Relaxed surfaces of Ba2Ta15O32 (R-3)

Miller indices refer to the conventional cell with roughly a = 7.8 Å, c = 35.4 Å. A slab's termination, or an adsorbate's site, needn't be the most stable one. Unless it was free, the lattice is the bulk crystal's, which may come from another functional.

A (0001) slab (4 Ba, 64 O and 30 Ta atoms), relaxed in r2SCAN:
98
Lattice="7.8001 0 0 0 13.5102 0 0 0 27.6684" pbc="T T F"
Ta 0.003 0.038 8.529
O 5.988 0.152 8.91
O 1.016 1.498 8.933
O 0.799 11.913 8.886
O 4.57 4.968 9.022
O 2.018 7.107 9.023
O 5.161 8.198 8.992
Ba 3.846 2.424 9.123
Ba 0.015 8.856 9.05
O 6.624 3.233 9.429
O 1.663 4.119 9.396
O 7.327 6.1 9.399
O 2.778 10.032 9.403
O 5.549 10.893 9.433
O 3.381 12.905 9.405
Ta 1.376 5.907 10.147
Ta 4.464 9.329 10.136
Ta 5.925 5.011 10.155
Ta 2.208 11.649 10.326
Ta 5.103 12.517 10.327
Ta 0.441 2.939 10.41
O 3.87 11.35 11.347
O 4.605 0.716 11.404
O 2.217 2.409 11.411
O 4.906 3.626 11.443
O 0.018 4.474 11.37
O 0.68 7.449 11.432
O 6.101 9.193 11.425
O 0.976 10.396 11.382
O 7.382 1.583 11.607
O 2.746 5.584 11.601
O 5.497 6.342 11.598
O 3.473 8.346 11.582
O 6.608 12.354 11.595
O 1.588 13.061 11.599
Ta 2.978 0.932 12.679
Ta 5.503 2.116 12.681
Ta 3.23 3.716 12.688
Ta 6.878 7.685 12.684
Ta 1.606 8.864 12.677
Ta 7.105 10.458 12.678
Ta 0.002 0.001 12.802
Ta 3.902 6.756 12.751
O 6.238 0.497 13.833
O 1.214 1.107 13.825
O 6.586 3.396 13.844
O 1.563 4.006 13.835
O 4.244 5.151 13.829
O 7.452 6.114 13.848
O 2.337 7.267 13.819
O 5.119 7.851 13.836
O 2.681 10.163 13.833
O 5.463 10.746 13.849
O 0.348 11.9 13.821
O 3.556 12.862 13.839
Ta 7.799 4.502 14.866
Ta 3.898 11.258 14.917
Ta 4.57 0.788 14.98
Ta 2.297 2.388 14.988
Ta 4.822 3.571 14.989
Ta 0.695 7.555 14.99
Ta 6.194 9.149 14.991
Ta 0.922 10.328 14.984
O 0.418 2.921 16.061
O 6.212 4.952 16.069
O 1.192 5.66 16.073
O 4.327 9.668 16.086
O 2.303 11.671 16.071
O 5.054 12.43 16.067
O 2.894 0.877 16.226
O 1.699 8.82 16.243
O 7.12 10.565 16.237
O 7.782 0.029 16.299
O 5.583 2.094 16.257
O 3.195 3.787 16.264
O 3.93 6.664 16.321
O 6.824 7.618 16.286
Ta 7.359 1.565 17.258
Ta 2.697 5.496 17.342
Ta 5.592 6.365 17.342
Ta 3.336 8.685 17.532
Ta 6.424 12.107 17.522
Ta 1.875 13.003 17.513
O 1.176 1.271 18.24
O 2.251 7.12 18.235
O 6.137 0.384 18.273
O 4.419 5.109 18.263
O 5.022 7.982 18.265
O 0.474 11.913 18.27
Ba 3.955 2.08 18.545
Ba 7.785 9.158 18.618
O 5.782 10.907 18.646
O 3.23 13.046 18.646
O 6.784 3.006 18.736
O 2.639 9.816 18.676
O 1.812 4.352 18.758
O 7.002 6.1 18.783
Ta 7.798 4.466 19.139

A (0001) slab (2 Ba, 32 O and 15 Ta atoms), relaxed in r2SCAN with the first 21 atoms held:
49
Lattice="7.8001 0 0 -3.9001 6.7551 0 0 0 26.7085" pbc="T T F"
O 0 4.503 11.306
O 4.586 0.663 11.393
O 2.181 2.452 11.393
O 4.933 3.64 11.393
O -0.454 1.597 11.61
O 2.744 5.563 11.61
O -2.29 6.35 11.61
Ta 2.972 0.959 12.682
Ta 5.484 2.094 12.682
Ta 3.244 3.702 12.682
Ta 0 0 12.845
O 6.225 0.489 13.84
O 1.211 1.119 13.84
O -1.211 3.384 13.829
O 1.575 4.014 13.829
O 4.264 5.147 13.84
O -0.364 6.112 13.829
Ta 0 4.503 14.824
Ta 4.556 0.801 14.986
Ta 2.316 2.409 14.986
Ta 4.828 3.545 14.986
Ta 0 0 8.54
O 5.959 0.124 8.843
O 1.028 1.532 8.843
O 4.713 5.099 8.843
Ba 3.9 2.252 9.177
O -1.167 3.248 9.428
O 1.67 4.12 9.428
O -0.503 6.141 9.428
Ta 0.457 2.744 10.332
Ta -1.752 4.987 10.332
Ta 1.295 5.779 10.332
O 0.474 2.91 15.956
O -1.617 4.889 15.956
O 1.143 5.711 15.956
O 2.899 0.915 16.128
O 5.558 2.053 16.128
O 3.243 3.787 16.128
O 0 0 16.351
Ta -0.465 1.785 17.483
Ta 2.587 5.46 17.483
Ta -2.121 6.265 17.483
O 6.122 0.389 18.284
O 1.176 1.258 18.284
O 4.402 5.107 18.284
O -1.27 2.992 18.507
O 1.944 4.159 18.507
O -0.674 6.359 18.507
Ba 3.9 2.252 18.761
